Relaxed point defects in KCu2NbSe4 (Ama2)

Each is one defect in a periodic cell, named by the atoms that it adds and removes. Nearby atoms may have rearranged, and its site needn't be the most stable one. Unless it was free, the lattice is the bulk crystal's, which may come from another functional.

Nb in place of one Cu atom (Cu11K6Nb7Se24, charge +1, atomic moments summing to 0.8 μB), loosely relaxed in r2SCAN+rVV10:
48
Lattice="-7.6223 0 5.639 0 9.4058 -2.8195 -7.6223 0 -11.2779" pbc="T T T"
Nb -7.605 9.395 -12.43
Se -7.718 7.135 -11.302
Nb -9.595 2.168 -9.889
Cu -5.749 7.446 -9.9
Se -13.204 5.309 -8.557
Se -11.544 2 -8.463
Se -5.744 5.431 -8.532
Se -13.372 9.332 -8.499
Se -5.746 9.392 -8.468
Se -7.546 2.217 -8.413
K -9.447 5.969 -8.414
Cu -9.57 2 -7.063
Nb -13.259 7.212 -7.085
Nb -5.736 7.348 -7.071
Cu -7.66 9.404 -6.964
Cu -3.795 9.401 -6.999
Se -9.589 4.012 -5.693
Se -3.745 7.384 -5.677
Se -9.591 0.044 -5.633
K -13.233 3.451 -5.644
K -5.626 3.473 -5.615
Se -11.349 7.4 -5.609
Se -7.704 7.388 -5.635
Cu -5.714 7.399 -4.258
Nb -9.556 2.089 -4.242
Cu -11.509 0.03 -4.097
Se -7.552 2.043 -2.865
Se -5.702 5.4 -2.877
K -2.089 5.937 -2.899
Se -11.515 2.041 -2.791
Se -3.862 2.001 -2.824
K -9.456 5.973 -2.802
Se -5.647 9.363 -2.83
Cu -9.495 2.017 -1.433
Cu -1.865 2.083 -1.449
Nb -5.688 7.331 -1.431
Cu -3.744 9.371 -1.3
K -5.835 3.427 -0.056
Se -9.528 4.012 -0.053
Se -1.992 4.068 -0.08
Se -9.492 0.046 -0.024
Se -1.854 0.054 -0.037
Se -7.675 7.386 -0.016
Se -3.716 7.366 0.007
Nb -9.513 2.071 1.386
Cu -5.712 7.302 1.367
Cu -7.579 0.013 1.474
Se -7.525 2.041 2.802

One K vacancy (Cu24K11Nb12Se48, charge -1), relaxed in r2SCAN+rVV10:
95
Lattice="-7.6223 9.4058 8.4585 -7.6223 -9.4058 8.4585 7.6223 9.4058 8.4585" pbc="T T T"
Cu 0 0.039 1.498
Se 0.048 2.091 2.783
Cu -1.9 2.035 4.202
Se -1.902 0.061 5.621
K 1.91 3.431 5.591
Se -1.909 4.032 5.592
Nb -5.716 -2.111 7.026
Nb -1.916 2.09 7.026
Cu 1.926 7.377 7.024
Cu -3.819 -0.007 7.115
Cu -0.005 0.015 7.144
Cu -5.708 7.421 7.051
Se -3.729 -2.03 8.435
Se -3.9 2.02 8.438
Se -5.716 5.411 8.422
Se 1.917 5.373 8.401
Se 1.901 9.342 8.444
Se -7.558 2.015 8.472
Se 0.058 2.046 8.451
K -1.914 6.003 8.465
Se -5.723 9.395 8.458
Cu -5.7 -2.033 9.844
Cu -1.927 2.027 9.844
Nb 1.905 7.309 9.845
Nb -5.716 7.36 9.857
Cu -3.822 9.46 9.949
Cu 0.001 9.393 9.967
Cu 3.799 9.396 9.957
Se -5.701 -4.022 11.214
Se -5.729 -0.062 11.248
Se -9.533 4.018 11.233
Se -1.921 4.025 11.223
Se -3.873 11.502 11.244
K -9.471 -3.448 11.252
Se -9.546 0.046 11.278
Se -1.898 0.05 11.252
K -5.715 3.439 11.282
K 1.912 3.429 11.323
Se -7.69 7.418 11.286
Se -3.728 7.426 11.27
Se -0.07 7.358 11.266
Se 3.888 7.366 11.26
Se 0.083 11.398 11.311
Se 3.714 11.407 11.293
Nb -5.715 -2.096 12.657
Cu -3.819 -0.01 12.733
Nb -9.52 2.081 12.678
Nb -1.916 2.081 12.662
Cu -5.697 7.402 12.681
Cu 1.916 7.361 12.669
Cu -1.93 11.426 12.674
Cu -11.44 0.023 12.815
Cu -7.624 -0.021 12.77
Cu 0 0.017 12.787
Se 1.918 5.372 14.041
Se -11.357 -2.019 14.101
Se -7.689 -2.047 14.088
Se -3.727 -2.03 14.069
Se -7.517 2.011 14.065
Se -3.905 2.005 14.066
Se -11.47 2.052 14.128
Se 0.048 2.051 14.094
Se -5.708 5.403 14.063
K -9.59 5.955 14.129
K -1.856 5.956 14.124
Se 1.895 9.335 14.083
Se -5.726 9.373 14.088
Se -1.914 9.462 14.099
K 1.906 12.817 14.104
Se -1.884 13.432 14.056
Cu -9.459 2.032 15.497
Cu -1.938 2.031 15.483
Nb -5.716 7.344 15.499
Nb -1.901 11.496 15.497
Cu -3.828 9.442 15.591
Cu -0.001 9.395 15.608
Se -9.524 0.066 16.913
Se -1.914 0.064 16.906
Se -9.331 4.025 16.874
Se -2.095 4.023 16.862
Se -7.686 7.405 16.928
Se -3.731 7.416 16.909
Se -0.069 7.362 16.907
Se -3.895 11.466 16.902
K -1.905 15.408 16.935
K -5.722 3.403 16.953
Nb -9.495 2.1 18.316
Nb -1.945 2.098 18.306
Cu -5.696 7.409 18.326
Cu -1.929 11.421 18.319
Se -5.72 5.402 19.696
K -9.603 5.955 19.714
Se -5.711 9.373 19.749
Nb -5.718 7.334 21.143
Se -7.693 7.399 22.564
